Relaxed point defects in SiO2 (P3221)

Each is one defect in a periodic cell, named by the atoms that it adds and removes. Nearby atoms may have rearranged, and its site needn't be the most stable one. Unless it was free, the lattice is the bulk crystal's, which may come from another functional.

B in place of one Si atom (BO48Si23, charge +1, atomic moments summing to 1.8 μB), loosely relaxed in r2SCAN:
72
Lattice="-4.9231 -8.527 0 -9.8461 0 0 0 0 -10.8369" pbc="T T T"
Si -3.646 -6.296 -10.831
Si -1.138 -1.937 -10.81
O -7.141 -6.028 -10.194
O -4.607 -1.81 -10.209
O -12.067 -6.117 -10.087
O -9.541 -1.651 -10.131
O -9.587 -6.835 -9.677
O -4.692 -6.798 -9.718
O -7.085 -2.495 -9.686
O -2.131 -2.481 -9.654
Si -10.996 -6.535 -8.969
Si -6.133 -6.549 -9.048
Si -3.605 -2.284 -9.03
Si -8.503 -2.153 -9.002
O -6.656 -7.927 -8.4
O -4.104 -3.691 -8.413
O -9.051 -3.483 -8.281
O -11.517 -7.899 -8.19
O -10.866 -5.375 -7.866
O -6.032 -5.421 -7.893
O -3.597 -1.167 -7.856
O -8.286 -0.98 -7.886
Si -5.052 -4.313 -7.264
B -12.392 -8.523 -7.201
Si -9.983 -4.206 -7.176
Si -2.669 -0.002 -7.228
O -13.259 -7.501 -6.616
O -8.52 -7.365 -6.599
O -5.937 -3.142 -6.592
O -10.982 -3.116 -6.546
O -6.615 -0.584 -6.173
O -4.111 -5.009 -6.141
O -1.733 -0.603 -6.053
O -9.043 -4.848 -6.034
Si -6.076 -1.978 -5.491
Si -13.413 -6.356 -5.45
Si -8.53 -6.252 -5.422
Si -1.217 -1.981 -5.398
O -7.05 -6.052 -4.808
O -11.996 -6.049 -4.764
O -4.664 -1.696 -4.776
O -9.615 -1.739 -4.742
O -7.149 -2.424 -4.375
O -4.61 -6.891 -4.337
O -9.519 -6.73 -4.236
O -2.218 -2.491 -4.245
Si -6.063 -6.598 -3.654
Si -10.973 -6.504 -3.586
Si -8.569 -2.24 -3.625
Si -3.67 -2.233 -3.608
O -6.621 -7.956 -2.997
O -9.019 -3.636 -2.951
O -4.195 -3.63 -3.001
O -11.479 -7.89 -2.944
O -5.925 -5.491 -2.484
O -10.945 -5.352 -2.452
O -8.446 -1.133 -2.461
O -3.59 -1.148 -2.418
Si -7.562 -8.525 -1.806
Si -5.058 -4.305 -1.818
Si -9.99 -4.225 -1.795
Si -7.504 -0.005 -1.809
O -13.368 -7.398 -1.162
O -8.501 -7.363 -1.198
O -6.028 -3.189 -1.159
O -10.874 -3.04 -1.151
O -4.095 -4.897 -0.66
O -6.568 -0.651 -0.661
O -9.124 -4.886 -0.603
O -1.705 -0.574 -0.618
Si -8.59 -6.284 -0.004
Si -6.062 -2.039 -0.021

B in place of one Si atom (BO48Si23, charge +3), loosely relaxed in r2SCAN:
72
Lattice="-4.9231 -8.527 0 -9.8461 0 0 0 0 -10.8369" pbc="T T T"
Si -8.539 -6.33 -10.789
Si -3.641 -6.264 -10.816
Si -11.028 -2.063 -10.814
O -12.024 -6.097 -10.167
O -7.038 -2.9 -10.237
O -4.66 -1.713 -10.161
O -7.096 -6.062 -10.123
O -9.551 -1.895 -10.143
O -2.205 -2.52 -9.662
O -9.573 -6.756 -9.611
O -4.622 -6.663 -9.606
Si -8.381 -2.667 -9.417
Si -10.997 -6.372 -8.972
Si -3.647 -2.222 -9.008
Si -6.076 -6.481 -8.942
O -8.79 -3.81 -8.396
O -4.205 -3.583 -8.353
O -6.547 -7.883 -8.3
O -7.608 -1.53 -8.33
O -11.436 -7.579 -7.967
O -10.966 -5.096 -7.994
O -3.554 -1.085 -7.862
O -6.017 -5.366 -7.763
O -8.27 -0.558 -7.671
Si -7.579 -8.451 -7.193
Si -5.133 -4.153 -7.172
Si -9.921 -4.137 -7.249
B -11.922 -8.47 -7.136
O -10.664 -2.795 -6.768
O -8.535 -7.276 -6.638
O -6.098 -2.985 -6.581
O -9.199 -4.824 -5.993
O -6.565 -0.465 -5.998
O -4.171 -4.614 -5.947
O -1.799 -0.506 -5.947
Si -1.156 -1.899 -5.464
Si -8.67 -6.235 -5.409
Si -6.164 -1.928 -5.359
O -7.247 -5.994 -4.69
O -4.719 -1.767 -4.668
Si -3.761 -5.269 -4.564
O -9.664 -1.65 -4.619
O -12.092 -5.737 -4.526
O -2.233 -2.657 -4.497
O -9.709 -6.831 -4.325
O -7.212 -2.425 -4.263
O -4.728 -6.461 -4.111
Si -3.58 -2.322 -3.697
Si -11.074 -6.543 -3.533
Si -6.25 -6.471 -3.527
Si -8.641 -2.259 -3.533
O -4.059 -3.989 -3.314
O -11.714 -7.93 -3.025
O -9.125 -3.694 -2.959
O -6.651 -7.906 -2.938
O -6.188 -5.331 -2.355
O -3.388 -1.353 -2.434
O -10.854 -5.576 -2.26
O -8.538 -1.235 -2.291
Si -5.042 -4.315 -1.885
Si -2.595 -0.08 -1.769
Si -7.623 -0.011 -1.776
Si -9.98 -4.333 -1.741
O -5.603 -2.862 -1.545
O -8.481 -7.487 -1.094
O -13.481 -7.407 -1.114
O -10.955 -3.202 -1.121
O -4.105 -4.886 -0.721
O -9.007 -4.891 -0.561
O -1.62 -0.659 -0.621
O -6.605 -0.578 -0.643
Si -5.953 -1.983 -0.226

B in place of one Si atom (BO48Si23, charge +2, atomic moments summing to 0.9 μB), loosely relaxed in r2SCAN:
72
Lattice="-4.9231 -8.527 0 -9.8461 0 0 0 0 -10.8369" pbc="T T T"
Si -8.592 -6.408 -10.76
Si -13.484 -6.35 -10.796
O -6.98 -2.888 -10.253
O -9.515 -1.951 -10.246
O -12.05 -6.186 -10.095
O -7.156 -6.09 -10.102
O -4.603 -1.713 -10.144
O -9.598 -6.879 -9.571
O -4.67 -6.713 -9.626
O -2.153 -2.468 -9.621
Si -8.297 -2.533 -9.435
Si -3.602 -2.216 -8.973
Si -6.11 -6.498 -8.946
Si -10.969 -6.332 -8.924
O -7.574 -1.064 -8.754
O -4.159 -3.601 -8.361
O -6.549 -7.893 -8.269
O -10.795 -4.914 -8.203
O -8.626 -3.491 -8.23
O -6.016 -5.353 -7.792
O -3.555 -1.105 -7.8
O -11.428 -7.33 -7.707
O -8.154 -0.557 -7.645
Si -9.846 -4.019 -7.276
Si -7.578 -8.451 -7.161
Si -5.141 -4.138 -7.205
B -11.883 -8.369 -7.051
O -6.087 -2.93 -6.663
O -10.677 -2.755 -6.738
O -8.537 -7.27 -6.628
O -9.225 -4.817 -6.031
O -4.232 -4.597 -5.932
O -6.574 -0.456 -5.937
O -1.804 -0.478 -5.896
Si -8.698 -6.214 -5.422
Si -6.208 -1.961 -5.377
Si -1.179 -1.884 -5.429
O -7.287 -5.956 -4.68
O -12.148 -5.784 -4.583
Si -3.807 -5.281 -4.574
O -4.799 -1.817 -4.612
O -2.286 -2.677 -4.532
O -9.731 -1.654 -4.517
O -9.74 -6.806 -4.338
O -7.293 -2.525 -4.35
O -4.775 -6.474 -4.127
Si -3.609 -2.349 -3.701
Si -11.12 -6.556 -3.569
Si -6.293 -6.458 -3.53
Si -8.665 -2.33 -3.517
O -4.048 -4.027 -3.305
O -11.74 -7.957 -3.07
O -6.698 -7.887 -2.938
O -9.158 -3.755 -2.933
O -3.385 -1.378 -2.449
O -10.954 -5.59 -2.292
O -6.203 -5.333 -2.346
O -8.447 -1.33 -2.273
Si -5.012 -4.378 -1.873
Si -7.577 -0.065 -1.79
Si -2.603 -0.106 -1.77
Si -10.037 -4.393 -1.728
O -5.507 -2.903 -1.529
O -8.518 -7.565 -1.066
O -13.451 -7.502 -1.087
O -11.016 -3.263 -1.113
O -4.073 -4.975 -0.732
O -1.592 -0.692 -0.664
O -6.498 -0.595 -0.696
O -9.098 -4.998 -0.555
Si -5.87 -1.997 -0.233
Si -11.023 -2.095 -0.001

B in place of one Si atom (BO108Si53, charge -1), relaxed in r2SCAN:
162
Lattice="7.3846 -4.2635 -10.8369 0 8.527 -10.8369 7.3846 4.2635 10.8369" pbc="T T T"
O 8.876 5.316 -17.501
O 5.652 3.654 -16.882
Si 6.197 2.277 -16.245
O 7.633 2.515 -15.572
O 7.693 5.939 -15.172
Si 8.692 2.014 -14.464
Si 6.262 6.224 -14.5
Si 11.148 6.255 -14.455
O 8.194 0.619 -13.81
O 5.701 4.864 -13.827
O 10.647 4.874 -13.787
O 8.767 3.109 -13.273
O 6.34 7.344 -13.33
O 11.227 7.375 -13.283
Si 7.263 0 -12.643
Si 4.768 4.268 -12.65
Si 9.699 4.257 -12.637
O 6.318 1.142 -12.003
O 3.841 5.416 -12.004
O 8.757 5.402 -12
O 8.191 -0.621 -11.475
O 5.704 3.641 -11.487
O 10.625 3.646 -11.458
O 3.259 7.915 -11.5
O 8.159 7.901 -11.478
O 13.084 7.926 -11.459
Si 6.233 2.262 -10.841
Si 11.148 2.261 -10.822
Si 3.763 6.535 -10.832
Si 8.687 6.52 -10.836
Si 13.647 6.566 -10.787
O 7.687 2.499 -10.186
O 5.239 6.757 -10.213
O 10.149 6.756 -10.198
O 7.631 -2.521 -9.716
O 5.224 1.759 -9.681
O 10.149 1.764 -9.653
O 2.756 6.043 -9.682
O 7.69 6.02 -9.667
O 12.613 6.041 -9.652
Si 6.196 -2.279 -9.042
Si 3.765 2.001 -9.037
Si 8.684 1.988 -9.018
Si 6.223 6.257 -9.035
Si 11.146 6.259 -9.026
Si 1.355 6.399 -8.936
O 8.16 0.603 -8.387
O 5.707 4.867 -8.403
O 10.614 4.876 -8.385
O 8.151 9.137 -8.388
O 13.039 9.134 -8.402
O 3.211 9.074 -8.295
O 6.268 -1.155 -7.885
O 3.832 3.118 -7.872
O 8.748 3.11 -7.854
O 6.291 7.369 -7.866
O 11.181 7.373 -7.854
O 1.491 7.477 -7.787
Si 7.243 -0.052 -7.222
Si 4.764 4.273 -7.228
Si 9.68 4.261 -7.216
B 2.352 8.527 -7.225
Si 7.209 8.526 -7.225
Si 12.117 8.526 -7.224
O 6.32 1.102 -6.567
O 11.217 1.146 -6.578
O 3.85 5.424 -6.591
O 8.742 5.404 -6.572
O 13.653 5.419 -6.567
O 6.292 9.684 -6.586
O 11.181 9.68 -6.596
O 8.178 -0.718 -6.098
O 3.227 -0.614 -6.065
O 5.709 3.622 -6.084
O 10.617 3.646 -6.051
O 0.774 3.66 -6.062
O 8.148 7.915 -6.061
O 3.207 7.98 -6.15
Si 8.738 -2.135 -5.514
Si 3.713 6.63 -5.503
Si 3.76 -1.997 -5.424
Si 6.233 2.246 -5.431
Si 1.299 2.275 -5.433
Si 11.149 2.262 -5.413
Si 8.651 6.529 -5.412
O 5.228 -1.78 -4.798
O 10.14 -1.78 -4.767
O 2.763 2.498 -4.798
O 7.69 2.495 -4.784
O 12.608 2.503 -4.769
O 5.171 6.821 -4.788
O 10.105 6.769 -4.758
O 5.225 1.762 -4.263
O 7.629 6.044 -4.261
O 12.569 6.023 -4.255
O 2.741 6.069 -4.315
O 10.149 10.295 -4.252
O 10.15 1.767 -4.242
O 5.238 10.295 -4.238
Si 3.763 2.002 -3.628
Si 8.684 1.996 -3.612
Si 13.618 2.001 -3.609
Si 6.163 6.309 -3.627
Si 11.12 6.269 -3.604
Si 8.687 10.532 -3.615
O 3.241 0.616 -2.992
O 8.163 0.621 -2.963
O 13.091 0.622 -2.962
O 5.669 4.919 -2.963
O 10.598 4.884 -2.966
O 8.16 9.151 -2.971
O 3.819 3.124 -2.467
O 6.266 7.422 -2.45
O 8.756 11.652 -2.452
O 8.731 3.119 -2.45
O 13.702 3.122 -2.448
O 11.201 7.387 -2.44
Si 2.314 0.006 -1.814
Si 7.223 -0.021 -1.815
Si 12.153 -0.005 -1.801
Si 4.75 4.263 -1.806
Si 9.663 4.263 -1.806
Si 7.223 8.547 -1.798
O 6.266 1.105 -1.165
O 11.202 1.142 -1.176
O 1.381 1.154 -1.18
O 8.731 5.409 -1.163
O 3.819 5.404 -1.147
O 6.339 9.711 -1.122
O 5.666 3.606 -0.648
O 10.595 3.642 -0.643
O 8.16 7.906 -0.649
Si 1.305 2.247 0.014
Si 6.162 2.217 0.014
Si 11.119 2.256 -0.009
Si 8.684 6.531 -0.001
O 7.628 2.479 0.647
O 12.567 2.5 0.644
O 5.226 6.764 0.649
O 10.15 6.759 0.63
O 2.738 2.453 0.702
O 7.693 11.113 0.722
O 10.104 1.753 1.144
O 5.171 1.704 1.175
O 7.691 6.031 1.172
Si 8.651 1.995 1.798
Si 6.234 6.28 1.819
Si 3.713 1.896 1.89
O 10.62 4.881 2.44
O 5.71 4.905 2.472
O 8.18 9.245 2.487
O 3.847 3.106 2.975
O 8.742 3.123 2.956
O 6.321 7.425 2.953
Si 4.763 4.254 3.615
Si 9.68 4.265 3.602
Si 7.243 8.58 3.609
O 8.748 5.418 4.239
O 5.705 3.658 4.79
Si 6.222 2.268 5.421
O 7.69 2.504 6.052
O 7.687 6.027 6.571

N in place of one O atom (NO47Si24, charge +1, atomic moments summing to 1.4 μB), relaxed in r2SCAN:
72
Lattice="-4.9231 -8.527 0 -9.8461 0 0 0 0 -10.8369" pbc="T T T"
O -7.116 -6.054 -10.23
O -12.02 -6.003 -10.183
O -9.518 -1.755 -10.201
O -4.616 -1.78 -10.22
O -9.562 -6.772 -9.68
O -4.614 -6.818 -9.716
O -7.062 -2.523 -9.655
O -2.134 -2.472 -9.681
Si -6.105 -6.681 -9.175
Si -3.595 -2.232 -9.067
Si -11.016 -6.525 -9.023
Si -8.531 -2.272 -9.029
O -6.601 -7.952 -8.367
O -11.543 -7.911 -8.395
O -9.054 -3.662 -8.395
O -4.088 -3.632 -8.382
N -5.9 -5.387 -7.967
O -10.937 -5.413 -7.854
O -3.574 -1.146 -7.87
O -8.465 -1.166 -7.85
Si -12.473 -8.524 -7.224
Si -9.999 -4.262 -7.223
Si -2.646 -0.021 -7.191
Si -4.962 -4.122 -7.139
O -13.425 -7.371 -6.604
O -8.474 -7.358 -6.602
O -10.936 -3.111 -6.592
O -5.981 -3.051 -6.563
O -9.052 -4.872 -6.059
O -4.136 -4.897 -6.025
O -6.616 -0.57 -6.032
O -1.709 -0.624 -6.034
Si -13.444 -6.302 -5.393
Si -8.54 -6.256 -5.411
Si -11.005 -2.01 -5.408
Si -6.079 -1.933 -5.37
O -11.981 -6.054 -4.785
O -7.052 -6.038 -4.816
O -9.544 -1.76 -4.78
O -4.61 -1.722 -4.751
O -2.162 -2.529 -4.253
O -9.52 -6.764 -4.237
O -4.609 -6.78 -4.237
O -7.08 -2.489 -4.24
Si -10.987 -6.541 -3.602
Si -6.08 -6.541 -3.618
Si -8.549 -2.262 -3.608
Si -3.611 -2.274 -3.595
O -11.506 -7.932 -2.974
O -6.621 -7.922 -2.99
O -9.069 -3.655 -2.986
O -4.166 -3.662 -2.989
O -6.032 -5.422 -2.453
O -10.948 -5.412 -2.444
O -3.526 -1.187 -2.405
O -8.484 -1.148 -2.439
Si -5.104 -4.265 -1.82
Si -10.017 -4.25 -1.822
Si -7.533 -0.008 -1.813
Si -2.613 -0.004 -1.806
O -13.383 -7.36 -1.201
O -8.496 -7.386 -1.19
O -10.934 -3.08 -1.192
O -6.038 -3.116 -1.18
O -9.095 -4.869 -0.641
O -4.179 -4.872 -0.63
O -6.624 -0.616 -0.623
O -1.66 -0.568 -0.619
Si -8.603 -6.27 -0.036
Si -13.443 -6.249 -0.042
Si -10.976 -1.973 -0.016
Si -6.09 -2.006 -0.007

N in place of one O atom (NO107Si54, charge -1), relaxed in r2SCAN:
162
Lattice="7.3846 -4.2635 -10.8369 0 8.527 -10.8369 7.3846 4.2635 10.8369" pbc="T T T"
O 8.767 5.449 -17.43
O 5.707 3.644 -16.927
Si 6.224 2.272 -16.274
O 7.685 2.494 -15.623
O 7.69 6.043 -15.104
Si 8.679 1.993 -14.452
Si 6.233 6.267 -14.459
Si 11.137 6.259 -14.467
O 8.16 0.611 -13.805
O 5.724 4.876 -13.809
O 10.619 4.872 -13.818
O 8.746 3.114 -13.289
O 6.303 7.377 -13.279
O 11.21 7.367 -13.294
Si 9.682 4.261 -12.651
Si 7.223 -0.012 -12.635
Si 4.784 4.264 -12.648
O 6.292 1.147 -12.006
O 3.84 5.405 -12.006
O 8.749 5.411 -12.013
O 8.151 -0.636 -11.477
O 5.717 3.648 -11.482
O 10.613 3.643 -11.482
O 3.243 7.91 -11.493
O 8.165 7.914 -11.476
O 13.074 7.901 -11.497
Si 8.65 -2.031 -10.822
Si 6.234 2.26 -10.833
Si 11.132 2.26 -10.832
Si 3.765 6.53 -10.847
Si 8.689 6.526 -10.843
Si 13.604 6.533 -10.84
O 7.692 2.487 -10.191
O 10.149 6.75 -10.204
O 5.226 6.766 -10.205
O 7.668 -2.574 -9.685
O 5.22 1.784 -9.676
O 10.143 1.752 -9.666
O 2.762 6.039 -9.677
O 7.685 6.024 -9.678
O 12.602 6.011 -9.681
Si 6.206 -2.275 -8.974
Si 3.768 2.009 -9.027
Si 8.673 1.952 -9.009
Si 11.143 6.246 -9.029
Si 1.301 6.278 -9.031
Si 6.225 6.262 -9.038
O 13.033 9.024 -8.52
O 8.159 0.584 -8.379
O 5.697 4.885 -8.393
O 10.616 4.852 -8.409
O 3.247 9.138 -8.391
O 8.166 9.142 -8.402
O 3.831 3.129 -7.859
O 8.747 3.1 -7.862
O 1.367 7.391 -7.861
O 6.294 7.383 -7.875
O 11.189 7.332 -7.838
N 6.163 -1.242 -7.732
Si 12.156 8.513 -7.278
Si 7.149 -0.064 -7.233
Si 9.681 4.247 -7.237
Si 4.766 4.276 -7.217
Si 7.232 8.529 -7.236
Si 2.292 8.552 -7.222
O 6.34 1.228 -6.612
O 11.22 1.15 -6.592
O 3.822 5.43 -6.596
O 8.753 5.404 -6.596
O 13.678 5.403 -6.591
O 11.216 9.643 -6.604
O 6.294 9.673 -6.596
O 3.226 -0.623 -6.065
O 0.78 3.641 -6.065
O 10.621 3.647 -6.063
O 3.225 7.924 -6.054
O 8.16 7.905 -6.069
O 8.188 -0.522 -6.015
O 5.695 3.692 -6.034
Si 3.787 -2.011 -5.46
Si 8.673 -1.938 -5.443
Si 1.305 2.256 -5.424
Si 6.248 2.29 -5.432
Si 11.148 2.263 -5.424
Si 3.753 6.54 -5.424
Si 8.688 6.521 -5.431
O 10.147 -1.754 -4.788
O 2.766 2.499 -4.786
O 12.612 2.5 -4.789
O 7.693 2.551 -4.754
O 5.216 6.771 -4.781
O 10.142 6.756 -4.779
O 5.205 -1.759 -4.748
O 5.243 1.783 -4.26
O 10.153 1.77 -4.251
O 2.757 6.026 -4.257
O 7.68 6.025 -4.266
O 12.61 6.031 -4.267
O 5.218 10.281 -4.266
O 10.148 10.273 -4.296
Si 3.78 2.001 -3.626
Si 8.691 2.009 -3.611
Si 13.609 1.996 -3.619
Si 6.222 6.266 -3.621
Si 11.153 6.263 -3.618
Si 8.704 10.521 -3.639
O 3.255 0.618 -2.986
O 8.166 0.626 -2.97
O 13.078 0.612 -2.985
O 5.698 4.887 -2.973
O 10.635 4.88 -2.971
O 8.169 9.143 -2.985
O 3.832 3.119 -2.457
O 13.671 3.117 -2.459
O 6.297 7.386 -2.457
O 11.227 7.384 -2.455
O 8.773 11.639 -2.471
O 8.765 3.12 -2.436
Si 2.31 0.006 -1.825
Si 7.232 0.002 -1.81
Si 12.137 -0.005 -1.818
Si 4.76 4.266 -1.811
Si 9.71 4.258 -1.798
Si 7.232 8.534 -1.817
O 1.373 1.146 -1.192
O 6.292 1.147 -1.17
O 11.18 1.133 -1.201
O 3.826 5.413 -1.17
O 8.775 5.412 -1.163
O 6.298 9.676 -1.172
O 8.166 7.913 -0.652
O 10.642 3.639 -0.64
O 5.697 3.65 -0.646
Si 11.179 2.243 -0.013
Si 6.222 2.265 -0.005
Si 8.696 6.535 -0.003
O 12.649 2.423 0.57
O 2.746 2.484 0.631
O 7.683 2.5 0.634
O 5.214 6.762 0.637
O 10.147 6.786 0.646
O 7.683 11.024 0.636
O 10.15 1.752 1.143
O 5.216 1.765 1.155
O 7.682 6.03 1.152
Si 3.75 1.999 1.795
Si 8.7 1.997 1.788
Si 6.223 6.262 1.797
O 5.702 4.879 2.441
O 10.604 4.896 2.433
O 8.17 9.151 2.447
O 3.83 3.116 2.961
O 8.758 3.116 2.953
O 6.298 7.381 2.961
Si 4.76 4.261 3.603
Si 9.696 4.259 3.601
Si 7.233 8.526 3.606
O 8.753 5.402 4.248
O 5.697 3.645 4.769
Si 6.222 2.261 5.411
O 7.682 2.498 6.049
O 7.686 6.021 6.578

N in place of one O atom (NO107Si54, atomic moments summing to 0.7 μB), loosely relaxed in r2SCAN:
162
Lattice="7.3846 -4.2635 -10.8369 0 8.527 -10.8369 7.3846 4.2635 10.8369" pbc="T T T"
O 8.746 5.41 -17.429
O 5.693 3.642 -16.879
Si 6.228 2.259 -16.249
O 7.691 2.496 -15.612
O 7.696 6.011 -15.08
Si 11.15 6.259 -14.456
Si 8.691 1.995 -14.445
Si 6.231 6.254 -14.448
O 8.166 0.612 -13.805
O 5.703 4.874 -13.804
O 10.625 4.876 -13.814
O 8.755 3.114 -13.279
O 6.296 7.38 -13.288
O 11.213 7.379 -13.292
Si 7.229 -0.006 -12.64
Si 4.766 4.26 -12.639
Si 9.691 4.264 -12.645
O 6.297 1.145 -11.999
O 3.833 5.412 -12.003
O 8.756 5.414 -12.008
O 8.159 -0.625 -11.471
O 5.699 3.646 -11.47
O 10.626 3.653 -11.476
O 3.246 7.914 -11.486
O 8.163 7.914 -11.479
O 13.081 7.912 -11.481
Si 6.233 2.264 -10.834
Si 3.769 6.533 -10.84
Si 8.692 6.531 -10.84
O 7.696 2.5 -10.2
O 5.231 6.768 -10.203
O 10.155 6.762 -10.202
O 7.687 -2.556 -9.702
O 5.234 1.761 -9.663
O 10.158 1.766 -9.671
O 2.769 6.03 -9.672
O 7.691 6.029 -9.673
O 12.614 6.022 -9.677
Si 6.225 -2.324 -9.055
Si 3.772 2.006 -9.024
Si 8.697 2.002 -9.031
Si 1.305 6.262 -9.035
Si 6.229 6.265 -9.034
Si 11.153 6.255 -9.035
O 8.174 0.617 -8.39
O 5.7 4.884 -8.394
O 10.628 4.872 -8.396
O 3.238 9.143 -8.389
O 8.164 9.142 -8.393
O 13.116 9.074 -8.402
O 3.841 3.123 -7.856
O 8.757 3.119 -7.865
O 1.367 7.376 -7.865
O 6.293 7.381 -7.866
O 11.21 7.365 -7.862
N 6.173 -1.155 -7.815
Si 7.226 0.038 -7.21
Si 4.766 4.282 -7.22
Si 9.693 4.265 -7.226
Si 2.301 8.523 -7.227
Si 7.228 8.528 -7.226
Si 12.156 8.506 -7.227
O 6.338 1.233 -6.599
O 11.215 1.151 -6.586
O 3.823 5.429 -6.594
O 8.759 5.415 -6.588
O 13.68 5.41 -6.584
O 6.292 9.677 -6.592
O 11.225 9.665 -6.601
O 3.242 -0.618 -6.057
O 0.781 3.649 -6.057
O 10.624 3.65 -6.055
O 8.161 7.912 -6.058
O 8.135 -0.627 -6.047
O 5.699 3.701 -6.033
O 3.231 7.922 -6.049
Si 3.777 -2.005 -5.434
Si 8.683 -2.008 -5.417
Si 1.31 2.265 -5.421
Si 6.245 2.318 -5.412
Si 11.153 2.267 -5.417
Si 3.763 6.537 -5.417
Si 8.692 6.53 -5.419
O 5.235 -1.776 -4.783
O 10.148 -1.769 -4.788
O 2.774 2.503 -4.785
O 7.7 2.545 -4.756
O 12.617 2.5 -4.783
O 5.226 6.771 -4.779
O 10.153 6.761 -4.777
O 5.243 1.788 -4.258
O 7.69 6.027 -4.254
O 5.227 10.29 -4.258
O 10.16 10.28 -4.266
O 10.155 1.767 -4.246
O 2.769 6.027 -4.249
O 12.615 6.017 -4.245
Si 3.777 2.005 -3.619
Si 8.696 2.011 -3.601
Si 13.617 1.997 -3.616
Si 6.229 6.266 -3.614
Si 11.153 6.259 -3.609
Si 8.7 10.519 -3.626
O 3.262 0.613 -2.988
O 8.163 0.623 -2.976
O 13.087 0.613 -2.978
O 5.704 4.881 -2.974
O 10.629 4.876 -2.967
O 8.173 9.138 -2.98
O 8.772 11.639 -2.462
O 3.833 3.119 -2.448
O 8.762 3.116 -2.424
O 13.678 3.113 -2.448
O 6.299 7.382 -2.447
O 11.217 7.375 -2.442
Si 2.32 -0.001 -1.825
Si 7.228 0.003 -1.81
Si 12.149 -0.002 -1.814
Si 4.766 4.267 -1.808
Si 9.696 4.268 -1.795
Si 7.235 8.53 -1.81
O 11.208 1.145 -1.181
O 1.385 1.151 -1.197
O 6.294 1.152 -1.172
O 3.835 5.418 -1.17
O 8.764 5.42 -1.162
O 6.299 9.68 -1.175
O 10.631 3.649 -0.63
O 5.7 3.652 -0.64
O 8.168 7.92 -0.638
Si 1.304 2.248 -0.013
Si 6.227 2.267 -0.002
Si 11.149 2.255 -0.008
Si 3.772 6.534 -0.001
Si 8.697 6.538 0.004
Si 6.23 10.794 -0.005
O 2.76 2.494 0.638
O 7.689 2.501 0.639
O 12.621 2.47 0.615
O 5.235 6.768 0.636
O 10.16 6.772 0.643
O 7.692 11.027 0.633
O 5.226 1.763 1.163
O 10.149 1.757 1.159
O 7.696 6.031 1.169
Si 3.764 1.998 1.804
Si 8.69 1.998 1.804
Si 6.232 6.264 1.805
O 5.703 4.88 2.443
O 10.63 4.884 2.445
O 8.166 9.141 2.444
O 3.83 3.12 2.967
O 8.761 3.116 2.97
O 6.296 7.379 2.974
Si 4.765 4.267 3.609
Si 9.697 4.263 3.611
Si 7.231 8.527 3.612
O 8.761 5.412 4.248
O 5.698 3.649 4.777
Si 6.229 2.266 5.413
O 7.693 2.495 6.05
O 7.695 6.025 6.583

Cr in place of one Si atom (CrO48Si23, charge +2), relaxed in r2SCAN:
72
Lattice="-4.9231 -8.527 0 -9.8461 0 0 0 0 -10.8369" pbc="T T T"
O -12.015 -6.034 -10.213
O -7.051 -6.024 -10.221
O -9.543 -1.773 -10.223
O -4.606 -1.735 -10.205
O -9.508 -6.738 -9.677
O -7.043 -2.495 -9.669
O -2.144 -2.497 -9.657
O -4.592 -6.788 -9.644
Si -8.541 -2.382 -9.151
Si -10.948 -6.401 -9.099
Si -6.077 -6.549 -9.044
Si -3.613 -2.252 -9.037
O -11.501 -7.871 -8.387
O -6.603 -7.927 -8.396
O -9.05 -3.668 -8.37
O -4.153 -3.644 -8.416
O -10.945 -5.397 -7.855
O -6.008 -5.436 -7.864
O -8.484 -1.167 -7.901
O -3.572 -1.148 -7.854
Si -5.08 -4.273 -7.269
Si -10.003 -4.253 -7.182
Cr -7.545 -0.002 -7.226
Si -2.626 0.001 -7.225
O -8.494 -7.376 -6.598
O -10.931 -3.09 -6.587
O -6.023 -3.131 -6.594
O -13.408 -7.365 -6.545
O -4.126 -4.862 -6.083
O -6.579 -0.657 -6.061
O -1.682 -0.6 -6.053
O -9.077 -4.881 -6.032
Si -8.535 -6.273 -5.413
Si -1.155 -1.979 -5.407
Si -3.618 -6.148 -5.3
Si -6.027 -2.126 -5.35
O -11.966 -6.034 -4.781
O -7.067 -6.031 -4.791
O -4.588 -1.789 -4.77
O -9.517 -1.739 -4.805
O -9.529 -6.792 -4.245
O -4.62 -6.755 -4.227
O -7.094 -2.494 -4.235
O -2.129 -2.504 -4.23
Si -10.971 -6.549 -3.579
Si -6.11 -6.535 -3.593
Si -8.572 -2.263 -3.596
Si -3.583 -2.284 -3.576
O -11.548 -7.935 -2.994
O -6.614 -7.933 -2.985
O -9.094 -3.656 -2.991
O -4.141 -3.682 -2.99
O -10.934 -5.434 -2.418
O -6.031 -5.415 -2.435
O -8.492 -1.156 -2.429
O -3.56 -1.167 -2.417
Si -12.481 -8.526 -1.806
Si -7.55 -8.526 -1.806
Si -10.013 -4.259 -1.805
Si -5.088 -4.266 -1.807
O -13.414 -7.366 -1.186
O -8.483 -7.356 -1.197
O -10.956 -3.109 -1.179
O -6.011 -3.09 -1.196
O -4.173 -4.869 -0.618
O -9.068 -4.843 -0.619
O -6.628 -0.591 -0.617
O -1.695 -0.593 -0.623
Si -3.648 -6.263 -0.016
Si -8.507 -6.241 -0.036
Si -6.049 -1.977 -0.034
Si -1.188 -1.992 -0.019
